Relaxed crystal structures

GeNb2O7 (C2), relaxed in r2SCAN:
{"group": "C2", "cell": {"a": 9.454, "b": 3.859, "c": 7.087, "beta": 102.66}, "sites": [["Nb", "4c", 0.1914, 0, 0.1615], ["Ge", "2b", 0, 0.2451, 0.5], ["O", "2a", 0, -0.0291, 0], ["O", "4c", 0.1181, 0.0108, 0.3871], ["O", "4c", 0.3895, -0.0239, 0.3161], ["O", "4c", 0.2843, -0.0138, 0.8983]]}

Nb4WO13 (P1), relaxed in r2SCAN:
{"group": "P1", "cell": {"a": 6.185, "b": 9.43, "c": 3.949, "alpha": 89.81, "beta": 90.06, "gamma": 109.01}, "sites": [["Nb", "1a", 0, 0, 0.04], ["W", "1a", 0.6523, 0.1905, 0.913], ["Nb", "1a", 0.4263, 0.7599, 0.0503], ["Nb", "1a", 0.3041, 0.3807, 0.0409], ["Nb", "1a", 0.8737, 0.621, 0.9445], ["O", "1a", 0.1612, 0.8353, -0.0075], ["O", "1a", 0.9734, 0.2261, -0.0146], ["O", "1a", 0.775, 0.8038, -0.0047], ["O", "1a", 0.3298, 0.1559, -0.0131], ["O", "1a", 0.5241, 0.5779, -0.0203], ["O", "1a", 0.6745, 0.3896, -0.0011], ["O", "1a", 0.6235, -0.0082, 0.0034], ["O", "1a", 0.1391, 0.5473, 0.0123], ["O", "1a", -0.0005, 0.0144, 0.4904], ["O", "1a", 0.6524, 0.1913, 0.4735], ["O", "1a", 0.4314, 0.7638, 0.5007], ["O", "1a", 0.303, 0.3672, 0.4911], ["O", "1a", 0.8701, 0.6184, 0.4932]]}

Nb4MoO13 (P1), relaxed in r2SCAN:
{"group": "P1", "cell": {"a": 6.226, "b": 9.383, "c": 3.956, "alpha": 89.9, "beta": 89.97, "gamma": 109.21}, "sites": [["Nb", "1a", 0, 0, 0.042], ["Mo", "1a", 0.6503, 0.1891, 0.9071], ["Nb", "1a", 0.4097, 0.757, 0.0525], ["Nb", "1a", 0.297, 0.3768, 0.0447], ["Nb", "1a", 0.8587, 0.6218, 0.9464], ["O", "1a", 0.1449, 0.8359, 0.9965], ["O", "1a", 0.9639, 0.2249, 0.9888], ["O", "1a", 0.7591, 0.808, 0.9938], ["O", "1a", 0.3194, 0.1581, 0.9893], ["O", "1a", 0.5106, 0.5774, 0.9844], ["O", "1a", 0.6552, 0.387, 1.0024], ["O", "1a", 0.5875, 0.9911, -0.0025], ["O", "1a", 0.125, 0.5517, 0.0109], ["O", "1a", 0.9846, 0.0149, 0.4914], ["O", "1a", 0.6477, 0.1925, 0.4767], ["O", "1a", 0.4145, 0.764, 0.5016], ["O", "1a", 0.2843, 0.3691, 0.4942], ["O", "1a", 0.853, 0.6197, 0.4959]]}

Nb4MoO13 (Pmm2), relaxed in r2SCAN:
{"group": "Pmm2", "cell": {"a": 3.791, "b": 16.718, "c": 3.985}, "sites": [["Nb", "2g", 0, 0.2248, 0], ["Nb", "2h", 0.5, 0.3869, 0.1383], ["Mo", "1a", 0, 0, 0.9718], ["O", "1a", 0, 0, 0.5442], ["O", "1c", 0.5, 0, 0.0329], ["O", "1d", 0.5, 0.5, 0.0814], ["O", "2g", 0, 0.1118, 0.0521], ["O", "2g", 0, 0.2262, 0.5538], ["O", "2g", 0, 0.356, 0.0729], ["O", "2h", 0.5, 0.2562, 0.0639], ["O", "2h", 0.5, 0.3851, 0.5838]]}

Nb4MoO13 (Pm), relaxed in r2SCAN:
{"group": "Pm", "cell": {"a": 3.841, "b": 16.564, "c": 3.977, "beta": 90.1}, "sites": [["Nb", "2c", 0.02, 0.225, 0.003], ["Nb", "2c", 0.5206, 0.3859, 0.1394], ["Mo", "1a", 0.1114, 0, 0.9753], ["O", "1a", 0.0749, 0, 0.5452], ["O", "1a", 0.5591, 0, 0.0361], ["O", "1b", 0.5207, 0.5, 0.0826], ["O", "2c", 0.0316, 0.1112, 0.0563], ["O", "2c", 0.0186, 0.2264, 0.556], ["O", "2c", 0.0206, 0.3562, 0.077], ["O", "2c", 0.5203, 0.255, 0.0643], ["O", "2c", 0.5207, 0.3839, 0.5858]]}

Nb4MoO13 (Pm), relaxed in r2SCAN:
{"group": "Pm", "cell": {"a": 17.068, "b": 3.779, "c": 3.95, "beta": 90.12}, "sites": [["Nb", "1a", 0.995, 0, 0.06], ["Mo", "1a", 0.2291, 0, 0.0977], ["Nb", "1a", 0.7731, 0, 0.0703], ["Nb", "1b", 0.3906, 0.5, 0.9545], ["Nb", "1b", 0.6131, 0.5, 0.9403], ["O", "1b", 0.0135, 0.5, 0.0009], ["O", "1a", 0.0051, 0, 0.5125], ["O", "1a", 0.1304, 0, 0.0362], ["O", "1a", 0.8807, 0, 0.026], ["O", "1b", 0.2545, 0.5, 0.0229], ["O", "1b", 0.7379, 0.5, 0.0091], ["O", "1a", 0.2364, 0, 0.5319], ["O", "1a", 0.7658, 0, 0.5226], ["O", "1a", 0.3558, 0, 0.0122], ["O", "1a", 0.6392, 0, 0.0037], ["O", "1b", 0.382, 0.5, 0.5008], ["O", "1b", 0.6091, 0.5, 0.4909], ["O", "1b", 0.4983, 0.5, 0.9968]]}

ZrNb2WMoO13 (Pm), relaxed in r2SCAN:
{"group": "Pm", "cell": {"a": 16.902, "b": 3.805, "c": 3.963, "beta": 89.95}, "sites": [["W", "1a", 0.9973, 0, 0.0799], ["Mo", "1a", 0.2202, 0, 0.0901], ["Nb", "1a", 0.7732, 0, 0.0736], ["Zr", "1b", 0.3846, 0.5, 0.9903], ["Nb", "1b", 0.6131, 0.5, 0.9442], ["O", "1b", 0.0036, 0.5, 0.0264], ["O", "1a", 0.001, 0, 0.5207], ["O", "1a", 0.1137, 0, 0.0128], ["O", "1a", 0.8901, 0, 0.0196], ["O", "1b", 0.2323, 0.5, 0.0229], ["O", "1b", 0.7484, 0.5, 0.0119], ["O", "1a", 0.2193, 0, 0.5194], ["O", "1a", 0.779, 0, 0.5212], ["O", "1a", 0.3335, 0, 0.0044], ["O", "1a", 0.6485, 0, 0.0061], ["O", "1b", 0.3732, 0.5, 0.4948], ["O", "1b", 0.6215, 0.5, 0.493], ["O", "1b", 0.5052, 0.5, 0.9909]]}
